Relaxed crystal structures

LaP3O9 (C2221), relaxed in r2SCAN:
{"group": "C222_1", "cell": {"a": 11.316, "b": 8.677, "c": 7.424}, "sites": [["La", "4b", 0, 0.1266, 0.25], ["P", "4b", 0, 0.7474, 0.25], ["P", "8c", 0.8262, 0.4924, 0.201], ["O", "4a", 0.3768, 0, 0], ["O", "8c", 0.8917, 0.6383, 0.2901], ["O", "8c", 0.0194, 0.8436, 0.4158], ["O", "8c", 0.6976, 0.5231, 0.2063], ["O", "8c", 0.8725, 0.3499, 0.2856]]}

La2(SO4)3 (C2/c), relaxed in r2SCAN:
{"group": "C2/c", "cell": {"a": 21.874, "b": 6.803, "c": 7.081, "beta": 107.32}, "sites": [["La", "8f", 0.1316, 0.1497, 0.131], ["S", "8f", 0.1837, 0.6869, 0.1794], ["S", "4e", 0, 0.1634, 0.25], ["O", "8f", 0.1533, 0.8103, 0.3026], ["O", "8f", 0.1775, 0.807, -0.0002], ["O", "8f", 0.1483, 0.5022, 0.1269], ["O", "8f", 0.2506, 0.6506, 0.2882], ["O", "8f", -0.0218, 0.2816, 0.3908], ["O", "8f", 0.0554, 0.0351, 0.3526]]}

LaP3O9 (C2/m), relaxed in r2SCAN:
{"group": "C2/m", "cell": {"a": 8.695, "b": 11.388, "c": 7.435, "beta": 89.69}, "sites": [["La", "4i", 0.1305, 0, 0.2533], ["P", "4i", 0.7441, 0, 0.2582], ["P", "8j", 0.4928, 0.1769, 0.2021], ["O", "4g", 0, 0.3701, 0], ["O", "8j", 0.638, 0.1107, 0.2874], ["O", "4i", 0.8584, 0, 0.4096], ["O", "4i", 0.8173, 0, 0.0754], ["O", "8j", 0.5239, 0.3046, 0.2107], ["O", "8j", 0.3501, 0.1298, 0.2851]]}

LaP3O9 (C2/c), relaxed in r2SCAN:
{"group": "C2/c", "cell": {"a": 8.554, "b": 11.421, "c": 14.918, "beta": 90.22}, "sites": [["La", "8f", 0.135, -0.0047, 0.1266], ["P", "8f", 0.7534, 0.002, 0.1254], ["P", "8f", 0.4852, 0.1746, 0.1168], ["P", "8f", 0.513, -0.1801, 0.083], ["O", "8f", 0.4297, 0.1473, 0.0156], ["O", "8f", 0.6555, 0.1179, 0.1201], ["O", "8f", 0.6322, -0.1004, 0.1401], ["O", "8f", 0.8576, 0.0059, 0.2065], ["O", "8f", 0.8451, -0.0097, 0.0404], ["O", "8f", 0.5098, 0.3018, 0.1299], ["O", "8f", 0.5484, -0.3042, 0.1038], ["O", "8f", 0.3721, 0.1083, 0.1724], ["O", "8f", 0.3516, -0.136, 0.097]]}

LaPO4 (P21/c), relaxed in r2SCAN:
{"group": "P2_1/n", "cell": {"a": 6.863, "b": 7.098, "c": 6.511, "beta": 103.34}, "sites": [["La", "4e", 0.2826, 0.16, 0.1009], ["P", "4e", 0.3047, 0.1638, 0.6125], ["O", "4e", 0.2493, 0.0078, 0.4452], ["O", "4e", 0.3805, 0.3306, 0.4978], ["O", "4e", 0.4736, 0.1074, 0.8028], ["O", "4e", 0.1291, 0.215, 0.7104]]}

La2Si6O15 (P63/m), relaxed in r2SCAN:
{"group": "P6_3/m", "cell": {"a": 6.967, "c": 15.122}, "sites": [["La", "4f", "1/3", "2/3", 0.0297], ["Si", "12i", 0.2715, 0.0558, 0.1517], ["O", "12i", 0.4293, 0.0608, 0.0748], ["O", "12i", 0.1908, 0.2385, 0.143], ["O", "6h", 0.374, 0.0735, 0.25]]}

La2Si6O15 (R-3c), relaxed in r2SCAN:
{"group": "R-3c", "cell": {"a": 6.891, "c": 45.642}, "sites": [["La", "12c", 0, 0, 0.3417], ["Si", "36f", 0.2709, 0.0462, 0.0526], ["O", "36f", 0.416, 0.0513, 0.025], ["O", "36f", 0.1986, 0.2381, 0.0515], ["O", "18e", 0.7288, 0, 0.25]]}

LaP3O9 (P21/c), relaxed in r2SCAN:
{"group": "P2_1/n", "cell": {"a": 8.555, "b": 7.461, "c": 11.406, "beta": 89.18}, "sites": [["La", "4e", 0.3838, 0.2663, 0.2459], ["P", "4e", 0.002, 0.2574, 0.2305], ["P", "4e", 0.7364, 0.2253, 0.0663], ["P", "4e", 0.7411, 0.8232, 0.0795], ["O", "4e", 0.7003, 0.0265, 0.1122], ["O", "4e", 0.9094, 0.2625, 0.1122], ["O", "4e", 0.6252, 0.7275, 0.1713], ["O", "4e", 0.0909, 0.4301, 0.24], ["O", "4e", 0.1079, 0.0967, 0.2312], ["O", "4e", 0.7482, 0.2318, 0.9367], ["O", "4e", 0.689, 0.7801, 0.9593], ["O", "4e", 0.6222, 0.3394, 0.1311], ["O", "4e", 0.9039, 0.7799, 0.1132]]}
